Relaxed structures from a DFT study of these cases:
- an O vacancy with added H near the interface of amorphous HfO2 on amorphous InGa3Zn2O8
- an O vacancy near the interface of amorphous HfO2 on amorphous InGa3Zn2O8

They can include metastable forms and reference structures, such as a clean host or a free molecule. Learned potentials proposed many of the starting structures, and made any amorphous part.

A periodic cell (Ga30HHf40In10O159Zn20, charge +1), relaxed in HSE06:
260
Lattice="11 0 0 0 11 0 0 0 25.96" pbc="T T T"
O 6.312 8.397 0.024
Ga 0.887 4.878 0.136
O 0.611 1.358 0.404
H 4.245 0.41 0.561
Ga 1.825 9.428 0.574
O 0.673 8.014 0.72
O 4.483 5.896 0.797
Zn 4.723 1.971 0.929
O 10.278 5.88 0.931
O 3.602 8.805 0.895
In 9.761 2.467 1.095
O 7.682 10.016 1.313
Zn 7.27 0.905 1.644
O 1.819 5.467 1.672
O 7.181 5.857 1.704
Zn 7.112 7.958 1.767
In 9.742 9.875 1.842
O 0.977 10.362 1.956
Zn 5.735 4.574 2.14
Ga 1.35 1.288 2.163
O 3.115 2.002 2.167
O 6.194 2.572 2.154
Ga 0.53 6.776 2.216
O 9.046 7.825 2.32
Ga 4.483 9.618 2.349
O 0.555 3.02 2.424
O 9.327 0.9 2.495
O 8.886 3.743 2.531
Ga 8.905 5.622 2.515
In 3.46 6.661 2.55
Zn 2.569 3.804 2.71
O 5.688 10.974 2.933
O 5.196 7.975 2.958
O 1.761 7.866 3.072
O 4.217 4.806 3.392
O 10.598 5.824 3.532
O 3.259 10.213 3.53
Zn 7.591 2.841 3.629
Zn 4.02 1.054 3.688
Ga 1.433 9.643 3.756
Ga 0.121 4.082 3.902
O 10.304 9.645 3.977
O 1.144 0.757 4.097
O 8.172 6.064 4.272
Ga 6.728 10.633 4.42
In 10.07 0.806 4.537
In 9.09 7.94 4.486
O 1.854 4.228 4.577
O 7.119 8.877 4.639
Ga 5.518 7.837 4.783
O 7.989 0.942 4.92
O 3.414 6.794 4.896
O 10.186 2.983 5.042
O 6.612 3.564 5.065
Ga 3.421 4.964 5.198
O 3.683 1.988 5.274
Ga 7.254 5.17 5.551
O 1.573 9.213 5.58
O 5.907 6.384 5.755
O 5.832 0.189 5.924
In 1.912 1.254 6.027
Ga 2.739 7.954 6.123
Zn 5.091 2.9 6.17
O 4.562 8.634 6.316
O 9.72 7.885 6.449
O 10.802 0.313 6.561
Zn 0.008 9.3 6.721
Ga 7.402 1.029 6.755
Ga 10.438 3.397 6.816
O 4.071 4.491 6.862
Ga 4.722 10.327 7.086
O 1.05 2.638 7.311
O 10.553 5.145 7.28
O 7.969 5.154 7.266
O 3.012 10.962 7.357
Zn 5.651 7.167 7.456
O 6.322 2.28 7.557
O 9.094 2.314 7.58
Ga 9.126 6.597 7.625
O 2.05 7.398 7.724
O 8.306 10.728 7.761
Ga 9.894 0.642 8.194
O 7.405 7.618 8.224
Zn 0.924 5.872 8.302
O 5.788 10.378 8.556
In 7.688 3.576 8.675
O 0.41 9.782 8.666
Ga 4.2 4.638 8.801
Ga 7.441 9.386 8.845
O 4.539 6.626 8.92
Ga 2.201 10.316 8.894
Zn 1.77 2.636 9.026
Zn 5.47 1.499 9.175
O 3.771 2.841 9.162
O 10.198 6.881 9.216
Ga 2.846 7.369 9.463
O 6.018 4.613 9.558
O 2.369 5.436 9.612
O 3.464 9.157 9.567
O 1.953 0.757 9.96
O 9.894 0.97 10.024
Ga 10.72 8.679 10.022
O 7.169 2.035 10.086
O 8.938 9.305 10.116
In 6.322 6.613 10.215
O 8.859 4.148 10.442
O 6.416 8.818 10.468
O 1.341 7.82 10.607
Ga 9.552 5.854 10.684
Ga 4.851 9.851 10.69
O 4.826 0.667 10.764
O 1.111 3.125 10.758
Ga 8.305 0.927 11.012
Zn 0.48 0.442 11.124
In 3.32 1.969 11.203
O 8.146 6.848 11.173
Ga 1.837 4.773 11.418
Zn 7.236 3.468 11.556
O 3.535 3.994 11.693
O 10.973 5.311 11.693
Ga 7.945 8.803 11.673
O 0.085 9.591 11.847
O 5.085 6.652 11.881
In 10.276 3.14 12.038
O 7.694 10.678 12.206
O 4.508 9.339 12.394
O 8.361 2.096 12.496
Ga 4.715 5.037 12.539
Ga 1.135 8.027 12.495
O 10.988 1.285 12.809
O 2.11 6.312 12.828
O 2.815 0.939 12.922
O 6.226 4.108 12.977
Zn 5.697 8.037 13.196
O 1.281 3.712 13.329
O 10.593 7.396 13.403
O 7.599 8.238 13.362
Zn 10.387 10.417 13.462
Zn 3.45 10.213 13.626
O 9.712 4.195 13.817
Hf 0.257 5.515 13.871
Hf 7.42 0.802 14.088
Hf 1.56 1.929 14.1
O 2.099 8.612 14.06
O 4.303 5.233 14.383
Zn 8.921 7.452 14.522
O 5.733 2.024 14.719
Hf 3.179 6.918 14.707
O 8.934 10.686 14.729
Hf 5.755 4.016 15.043
O 4.921 7.931 14.973
O 0.543 10.813 15.056
O 8.471 2.134 15.338
O 6.128 10.617 15.264
O 1.666 5.669 15.371
O 3.024 2.424 15.495
O 3.304 10.571 15.524
O 7.343 5.057 15.598
O 10.086 5.944 15.617
O 0.391 2.216 15.751
Hf 9.148 4.083 15.814
Hf 9.946 0.856 16.104
Hf 4.602 0.979 16.109
Hf 1.574 9.461 16.143
O 7.959 7.888 16.154
Hf 6.172 8.86 16.415
O 2.702 7.677 16.595
O 10.996 8.114 16.706
O 5.422 3.971 17.035
Hf 1.829 2.999 17.141
O 10.963 4.125 17.071
Hf 0.684 6.207 17.075
O 10.11 10.391 17.499
O 5.952 1.223 17.608
O 5.491 7.197 17.557
O 8.452 4.283 17.728
Hf 9.137 8.501 17.732
Hf 6.857 5.628 17.797
O 9.529 1.841 17.886
O 3.502 1.886 17.879
O 4.943 9.727 17.904
O 7.488 9.698 17.89
O 2.157 10.088 17.89
O 2.18 4.834 18.016
Hf 3.688 8.093 18.416
O 1.059 1.788 18.551
O 8.25 6.854 18.684
Hf 5.277 2.852 18.788
Hf 10.061 3.654 18.906
O 10.766 5.77 18.922
O 1.663 7.519 18.983
Hf 6.395 10.941 19.187
Hf 10.061 0.422 19.25
Hf 2.669 0.51 19.297
O 6.093 4.772 19.43
O 10.138 8.446 19.541
O 3.839 6.469 19.661
O 6.901 2.114 19.809
Hf 1.782 5.629 19.916
O 4.623 0.953 19.977
O 3.266 9.421 20.077
O 8.338 10.818 20.1
O 0.775 10.795 20.166
O 0.737 3.907 20.337
O 8.871 4.533 20.286
O 4.178 3.471 20.414
Hf 9.463 6.52 20.437
O 9.878 2.081 20.457
Hf 0.975 8.781 20.48
O 6.122 9.755 20.909
O 2.369 1.603 21.12
Hf 4.748 5.354 21.15
Hf 7.588 3.292 21.274
O 0.411 6.824 21.271
O 8.052 7.703 21.325
Hf 0.572 2.289 21.518
O 2.663 5.636 21.746
Hf 4.371 9.044 21.842
Hf 8.065 9.647 21.784
O 10.214 9.52 21.909
Hf 4.211 2.044 21.955
O 6.631 4.934 21.992
O 5.291 7.198 22.005
O 2.283 8.48 22.136
O 6.214 2.162 22.533
O 9.133 5.745 22.493
O 4.238 10.984 22.496
O 8.687 2.826 22.923
O 4.24 4.006 22.873
Hf 7.237 6.705 22.949
O 0.486 3.452 23.133
Hf 1.636 6.816 23.058
O 0.435 0.931 23.243
O 7.149 8.745 23.471
O 8.622 10.776 23.495
Hf 10.595 10.185 23.703
Hf 9.692 4.372 23.828
O 0.325 8.27 23.944
O 3.184 1.755 23.96
O 4.284 8.958 23.999
Hf 7.114 2.272 24.408
O 3.098 6.417 24.426
O 0.312 5.822 24.48
O 5.77 6.013 24.491
Hf 3.969 10.913 24.47
Hf 1.29 2.167 24.675
Hf 4.136 4.545 24.723
O 8.453 6.705 24.745
O 6.045 0.325 24.796
O 8.04 4.002 25.003
O 2.039 10.433 25.041
Hf 7.495 9.948 25.138
O 5.436 3.113 25.408
O 2.346 3.839 25.441
Hf 10.21 7.397 25.379
Hf 4.629 7.512 25.386
O 10.69 3.523 25.522
O 9.607 9.447 25.529
Zn 7.228 5.544 25.789
O 8.229 1.371 25.876

A periodic cell (Ga30HHf40In10O159Zn20, net moment 1 μB), relaxed in HSE06:
260
Lattice="11 0 0 0 11 0 0 0 25.96" pbc="T T T"
O 6.261 8.398 0.052
Ga 0.866 4.853 0.158
O 0.604 1.331 0.394
O 4.44 5.813 0.593
Ga 1.834 9.347 0.606
O 10.311 5.877 0.926
O 0.41 8.18 0.865
O 3.451 8.431 0.873
H 4.495 10.732 0.853
Zn 4.901 2.29 1.112
In 9.766 2.405 1.09
O 7.754 9.95 1.318
O 1.838 5.499 1.63
Zn 7.344 0.821 1.751
O 7.16 5.751 1.803
Zn 7.067 7.907 1.81
In 9.81 9.765 1.851
O 1.098 10.377 1.985
Ga 1.44 1.266 2.13
O 3.255 1.953 2.082
Ga 4.56 9.696 2.123
O 6.439 2.546 2.235
Ga 0.564 6.78 2.247
O 8.981 7.746 2.347
O 0.695 3.009 2.389
In 3.536 6.681 2.361
O 9.391 0.855 2.508
Ga 8.946 5.652 2.529
O 9.079 3.749 2.584
Zn 2.615 3.789 2.71
Zn 6.052 4.426 2.818
O 5.241 8.019 2.86
O 5.814 0.006 2.998
O 1.82 7.844 3.06
O 4.217 4.852 3.367
O 10.65 5.825 3.536
O 3.404 10.13 3.488
Zn 4.122 0.961 3.689
Ga 1.586 9.616 3.735
Zn 7.965 2.72 3.807
Ga 0.118 4.055 3.842
O 10.33 9.594 3.96
O 1.247 0.758 4.088
O 8.263 6.039 4.317
In 10.173 0.706 4.548
In 9.063 7.954 4.52
Ga 6.784 10.633 4.486
O 1.863 4.232 4.563
Ga 5.43 7.867 4.726
O 7.102 8.863 4.684
O 6.593 3.709 4.806
O 3.483 6.864 4.896
O 8.075 0.963 4.962
O 10.178 2.962 5.012
O 3.76 2.009 5.195
Ga 3.409 5.027 5.168
Ga 7.269 5.222 5.568
O 1.622 9.239 5.57
O 5.932 6.439 5.72
O 5.906 0.222 5.985
In 1.992 1.316 6.005
Zn 5.15 2.945 6.086
Ga 2.775 7.984 6.146
O 4.581 8.678 6.344
O 9.743 7.905 6.474
O 10.857 0.315 6.574
Zn 0.055 9.3 6.715
Ga 7.478 1.059 6.806
Ga 10.461 3.394 6.79
O 4.107 4.511 6.814
Ga 4.761 10.363 7.115
O 1.096 2.687 7.281
O 10.543 5.143 7.289
O 7.96 5.166 7.273
O 3.053 0.02 7.368
Zn 5.675 7.224 7.423
O 6.367 2.363 7.5
O 9.13 2.308 7.59
Ga 9.144 6.606 7.63
O 2.044 7.423 7.728
O 8.349 10.731 7.797
Ga 9.956 0.622 8.22
O 7.419 7.628 8.242
Zn 0.933 5.877 8.289
O 5.812 10.418 8.602
In 7.728 3.598 8.684
O 0.417 9.817 8.68
Ga 4.233 4.656 8.756
O 4.553 6.638 8.886
Ga 7.466 9.399 8.862
Ga 2.219 10.351 8.885
Zn 1.773 2.657 9.017
Zn 5.466 1.561 9.147
O 3.784 2.869 9.145
O 10.213 6.89 9.227
Ga 2.862 7.388 9.458
O 6.033 4.617 9.578
O 2.375 5.461 9.607
O 3.478 9.182 9.559
O 1.96 0.783 9.966
Ga 10.737 8.688 10.024
O 9.905 0.992 10.054
O 7.178 2.042 10.061
O 8.957 9.309 10.14
In 6.329 6.631 10.194
O 8.873 4.153 10.465
O 6.427 8.827 10.478
O 1.359 7.842 10.615
Ga 9.556 5.869 10.687
Ga 4.876 9.896 10.665
O 4.846 0.716 10.762
O 1.109 3.145 10.754
Ga 8.297 0.931 11.01
Zn 0.494 0.452 11.142
In 3.325 1.991 11.2
O 8.144 6.85 11.187
Ga 1.835 4.798 11.392
Zn 7.21 3.476 11.537
O 3.519 4.01 11.704
O 10.981 5.332 11.697
Ga 7.951 8.8 11.681
O 5.076 6.675 11.861
O 0.096 9.609 11.863
In 10.262 3.144 12.019
O 7.696 10.681 12.211
O 4.52 9.387 12.378
O 8.326 2.103 12.498
Ga 4.711 5.062 12.52
Ga 1.134 8.044 12.498
O 10.973 1.302 12.826
O 2.106 6.329 12.838
O 2.802 0.955 12.92
O 6.211 4.12 12.97
Zn 5.681 8.062 13.175
O 1.272 3.725 13.343
O 10.591 7.411 13.41
O 7.584 8.247 13.369
Zn 10.361 10.424 13.46
Zn 3.442 10.227 13.615
O 9.703 4.199 13.808
Hf 0.248 5.522 13.864
Hf 7.406 0.811 14.077
Hf 1.552 1.948 14.095
O 2.101 8.629 14.06
O 4.287 5.247 14.37
Zn 8.911 7.465 14.518
O 5.719 2.027 14.703
Hf 3.164 6.925 14.701
O 8.907 10.691 14.735
Hf 5.723 4.018 15.028
O 4.903 7.944 14.957
O 0.498 10.786 15.065
O 8.464 2.141 15.337
O 6.103 10.624 15.266
O 1.646 5.683 15.373
O 3.023 2.452 15.492
O 3.28 10.593 15.519
O 7.308 5.063 15.589
O 10.059 5.955 15.609
O 0.402 2.181 15.767
Hf 9.114 4.098 15.795
Hf 9.924 0.851 16.11
Hf 4.58 0.995 16.098
O 7.932 7.897 16.143
Hf 1.559 9.464 16.136
Hf 6.144 8.863 16.404
O 2.69 7.687 16.591
O 10.973 8.119 16.704
O 5.396 3.949 17.021
Hf 1.808 2.996 17.141
O 10.93 4.117 17.05
Hf 0.65 6.21 17.07
O 5.46 7.185 17.539
O 10.057 10.391 17.513
O 5.919 1.213 17.608
O 8.421 4.274 17.713
Hf 9.104 8.499 17.724
Hf 6.824 5.619 17.79
O 9.498 1.831 17.898
O 3.469 1.881 17.876
O 4.913 9.708 17.911
O 7.45 9.689 17.894
O 2.1 10.122 17.883
O 2.149 4.83 18.011
Hf 3.668 8.072 18.41
O 1.027 1.811 18.571
O 8.218 6.846 18.667
Hf 5.247 2.849 18.788
Hf 10.03 3.645 18.894
O 10.729 5.759 18.909
O 1.631 7.504 18.958
Hf 6.345 10.929 19.185
Hf 10.002 0.41 19.269
Hf 2.62 0.521 19.304
O 6.039 4.774 19.409
O 10.106 8.438 19.529
O 3.807 6.471 19.67
O 6.864 2.107 19.809
Hf 1.745 5.617 19.907
O 4.581 0.947 19.972
O 3.208 9.414 20.056
O 8.282 10.802 20.111
O 0.721 10.788 20.179
O 0.687 3.904 20.343
O 8.828 4.522 20.265
O 4.138 3.464 20.406
Hf 9.423 6.509 20.427
Hf 0.95 8.766 20.45
O 9.82 2.077 20.475
O 6.064 9.733 20.91
O 2.324 1.612 21.135
Hf 4.718 5.339 21.165
O 0.377 6.822 21.247
Hf 7.585 3.258 21.283
O 7.994 7.673 21.306
Hf 0.522 2.295 21.533
O 2.618 5.609 21.727
Hf 4.311 9.015 21.826
Hf 7.985 9.614 21.789
O 10.123 9.474 21.912
Hf 4.181 2.058 21.959
O 6.619 4.905 21.964
O 5.259 7.183 22.009
O 2.239 8.464 22.113
O 6.194 2.126 22.533
O 9.123 5.728 22.473
O 4.178 10.972 22.468
O 4.234 4.007 22.868
O 8.664 2.834 22.953
Hf 7.231 6.652 22.961
Hf 1.593 6.796 23.042
O 0.432 3.438 23.15
O 0.401 0.889 23.262
O 7.18 8.678 23.517
O 8.513 10.809 23.465
Hf 10.489 10.166 23.679
Hf 9.624 4.398 23.896
O 3.164 1.752 23.957
O 0.343 8.287 23.99
O 4.273 8.963 23.957
O 3.092 6.396 24.32
Hf 7.124 2.205 24.412
O 5.805 5.976 24.444
Hf 3.978 10.913 24.434
O 0.297 5.817 24.481
Hf 1.264 2.155 24.669
Hf 4.111 4.534 24.762
O 8.47 6.51 24.767
O 5.973 0.331 24.868
O 8.002 3.922 25.072
Hf 7.46 9.934 25.186
O 2.154 10.44 25.163
Hf 4.621 7.476 25.306
O 5.421 3.059 25.39
O 2.315 3.822 25.433
Hf 10.171 7.365 25.375
O 9.507 9.384 25.419
O 10.666 3.506 25.534
O 8.228 1.278 25.872
Zn 7.099 5.42 25.887

A periodic cell (Ga30Hf40In10O160Zn20), relaxed in r2SCAN:
260
Lattice="11 0 0 0 11 0 0 0 25.96" pbc="T T T"
Ga 0.842 4.92 0.203
O 0.403 1.236 0.364
O 0.784 7.834 0.62
Ga 1.736 9.392 0.55
Zn 4.379 2.239 0.677
O 3.68 9.46 0.651
O 4.183 6.423 0.901
O 10.216 5.854 0.952
In 9.615 2.456 1.105
O 7.604 10.014 1.318
Zn 7.112 0.96 1.711
O 7.036 5.801 1.746
O 1.748 5.376 1.78
Zn 7.04 7.91 1.756
In 9.631 9.931 1.877
O 0.877 10.29 1.932
O 2.998 1.9 2.114
O 5.776 2.427 2.082
Ga 1.234 1.223 2.162
Ga 0.532 6.761 2.235
O 9.019 7.816 2.234
Ga 4.496 9.667 2.326
O 0.397 2.949 2.366
O 8.708 3.759 2.512
Ga 8.845 5.65 2.457
O 9.135 0.94 2.621
Zn 2.521 3.732 2.655
Zn 6.038 4.29 2.733
In 3.458 6.566 2.819
O 5.691 10.963 2.879
O 1.764 7.899 3.025
O 5.152 8.046 3.015
O 4.192 4.651 3.381
Zn 4.471 1.633 3.514
O 3.115 10.103 3.513
O 10.555 5.834 3.55
Ga 0.06 4.057 3.846
Ga 1.266 9.568 3.809
O 10.291 9.6 3.983
O 1.058 0.712 4.055
Zn 8.21 2.74 4.108
O 8.116 6.132 4.199
Ga 6.774 10.73 4.364
O 3.626 0.005 4.539
O 1.747 3.939 4.537
In 9.156 7.893 4.498
In 10.079 0.676 4.728
O 6.636 3.684 4.741
O 7.244 8.982 4.665
Ga 5.699 7.966 4.793
O 10.036 3.024 5.037
O 3.113 6.413 4.988
O 8.027 0.917 5.148
O 3.857 2.537 5.163
Ga 3.378 4.543 5.245
Ga 7.267 5.225 5.512
O 1.542 9.074 5.598
O 5.895 6.416 5.68
O 5.754 0.216 5.827
In 2.196 1.304 5.779
Ga 2.68 7.754 6.109
Zn 5.383 2.995 6.212
O 4.506 8.53 6.247
O 9.722 7.882 6.497
O 10.9 0.28 6.65
Ga 10.625 3.392 6.799
Zn 0.041 9.271 6.819
O 4.267 4.515 6.949
Ga 4.645 10.253 6.932
Ga 7.204 0.62 6.976
O 1.312 2.698 7.13
O 7.993 5.103 7.206
O 10.634 5.169 7.218
O 3.049 0.039 7.357
Zn 5.594 7.063 7.429
O 6.493 2.233 7.539
Ga 9.182 6.531 7.62
O 9.43 2.403 7.8
O 2.06 7.401 7.804
O 8.474 10.617 7.875
Ga 9.997 0.654 8.275
Zn 0.972 5.835 8.324
O 7.389 7.516 8.28
O 5.968 10.436 8.265
In 7.839 3.512 8.654
O 0.453 9.757 8.735
Ga 4.268 4.573 8.842
Zn 1.804 2.517 8.931
Ga 7.516 9.294 8.89
Ga 2.252 10.291 8.855
O 4.587 6.572 8.975
Zn 5.479 1.482 9.146
O 3.83 2.763 9.189
O 10.24 6.833 9.244
Ga 2.899 7.342 9.508
O 3.561 9.145 9.525
O 6.11 4.515 9.64
O 2.404 5.395 9.629
O 2 0.707 9.968
O 7.211 1.94 10.046
O 9.92 0.919 10.143
Ga 10.774 8.631 10.065
In 6.393 6.575 10.197
O 8.99 9.205 10.209
O 8.89 4.127 10.498
O 6.446 8.85 10.486
O 1.093 3.044 10.664
Ga 9.583 5.846 10.719
O 1.413 7.823 10.67
O 4.901 0.601 10.761
Ga 4.842 9.791 10.769
Ga 8.297 0.853 11.054
Zn 0.541 0.405 11.161
In 3.363 1.912 11.191
Ga 1.823 4.651 11.335
O 8.165 6.803 11.284
Zn 7.129 3.433 11.427
O 3.54 3.962 11.69
O 0.048 5.304 11.683
Ga 7.984 8.73 11.762
O 5.102 6.67 11.858
O 0.135 9.592 11.94
In 10.217 3.101 11.968
O 7.78 10.599 12.299
O 8.237 2.076 12.524
Ga 4.689 5.059 12.511
O 4.486 9.292 12.463
Ga 1.153 8.034 12.552
O 10.916 1.278 12.815
O 2.761 0.902 12.909
O 6.228 4.128 12.903
O 2.168 6.357 12.928
Zn 5.699 7.978 13.227
O 1.321 3.686 13.263
O 10.594 7.351 13.414
O 7.595 8.19 13.484
Zn 10.295 10.426 13.46
Zn 3.45 10.225 13.661
O 9.741 4.192 13.789
Hf 0.315 5.486 13.848
Hf 7.418 0.825 14.098
Hf 1.49 1.908 14.076
O 2.075 8.641 14.15
O 4.367 5.244 14.389
Zn 8.882 7.264 14.578
O 5.703 2.041 14.7
Hf 3.182 6.885 14.738
O 8.927 10.689 14.807
Hf 5.885 4.045 14.947
O 4.907 7.95 15.002
O 0.556 10.938 15.085
O 6.104 10.645 15.264
O 8.415 2.144 15.373
O 1.702 5.574 15.412
O 2.936 2.359 15.496
O 7.477 5.094 15.481
O 3.315 10.582 15.546
O 0.199 2.406 15.643
O 10.144 5.932 15.618
Hf 9.285 4.021 15.807
Hf 9.935 0.896 16.135
Hf 4.614 1.001 16.116
Hf 1.537 9.491 16.09
O 7.893 7.713 16.287
Hf 6.183 8.898 16.401
O 2.62 7.657 16.606
O 10.957 8.151 16.687
O 5.516 4.082 16.944
Hf 1.836 3.077 17.097
Hf 0.718 6.26 17.083
O 0.008 4.168 17.152
O 10.159 10.431 17.53
O 6.028 1.328 17.593
Hf 6.971 5.808 17.592
O 5.46 7.325 17.557
O 8.488 4.373 17.681
Hf 9.161 8.539 17.766
O 9.506 1.896 17.93
O 3.573 2.04 17.889
O 7.524 9.764 17.852
O 4.967 9.876 17.864
O 2.24 10.034 17.85
O 2.229 4.886 18.046
Hf 3.635 8.264 18.347
O 1.09 1.728 18.36
Hf 5.366 2.999 18.687
O 8.255 6.915 18.74
Hf 10.044 3.705 18.936
O 10.75 5.834 18.922
O 1.621 7.594 19.005
Hf 6.436 0.02 19.169
Hf 2.67 0.545 19.205
Hf 10.083 0.467 19.285
O 6.114 4.989 19.27
O 3.817 6.624 19.53
O 10.114 8.497 19.579
O 6.909 2.215 19.834
O 4.641 0.932 19.912
Hf 1.793 5.689 19.913
O 3.271 9.496 20.091
O 0.825 10.804 20.075
O 8.352 10.869 20.113
O 0.771 3.947 20.287
O 8.82 4.558 20.28
O 4.385 3.578 20.443
O 9.982 2.115 20.514
Hf 9.447 6.547 20.454
Hf 0.959 8.838 20.522
Hf 4.851 5.58 20.843
O 2.384 1.656 20.967
O 6.133 9.924 21.018
O 0.41 6.787 21.278
Hf 7.558 3.367 21.351
O 8.095 7.773 21.371
Hf 0.647 2.403 21.591
Hf 4.298 1.949 21.739
O 2.806 5.638 21.694
Hf 4.368 9.126 21.841
O 5.342 7.306 21.887
Hf 8.132 9.728 21.852
O 10.299 9.662 21.921
O 6.499 4.956 22.021
O 2.245 8.485 22.145
O 9.058 5.718 22.467
O 6.173 2.18 22.562
O 3.982 0.086 22.656
O 8.603 2.898 23.004
Hf 7.247 6.743 22.976
Hf 1.573 6.812 23.049
O 3.473 3.243 23.063
O 0.402 3.563 23.169
O 0.593 1.003 23.27
O 7.223 8.758 23.52
O 8.653 10.833 23.553
Hf 10.725 10.203 23.797
Hf 9.632 4.451 23.949
O 0.136 8.175 23.855
O 4.267 8.88 23.9
O 3.09 6.369 24.297
Hf 7.054 2.287 24.457
Hf 3.949 4.477 24.456
O 0.279 5.831 24.526
O 5.713 5.956 24.453
Hf 3.831 10.727 24.616
Hf 1.25 2.204 24.822
O 8.445 6.478 24.755
O 1.726 10.129 24.833
O 5.837 0.291 24.952
O 8.07 3.886 25.215
Hf 7.468 10.027 25.203
O 3.116 1.464 25.288
O 5.41 3.282 25.252
Hf 4.654 7.472 25.336
Hf 10.128 7.407 25.431
O 2.333 3.928 25.509
O 10.693 3.515 25.58
O 9.613 9.443 25.56
O 8.094 1.257 25.883
Zn 7.044 5.388 25.853
O 6.346 8.356 25.932
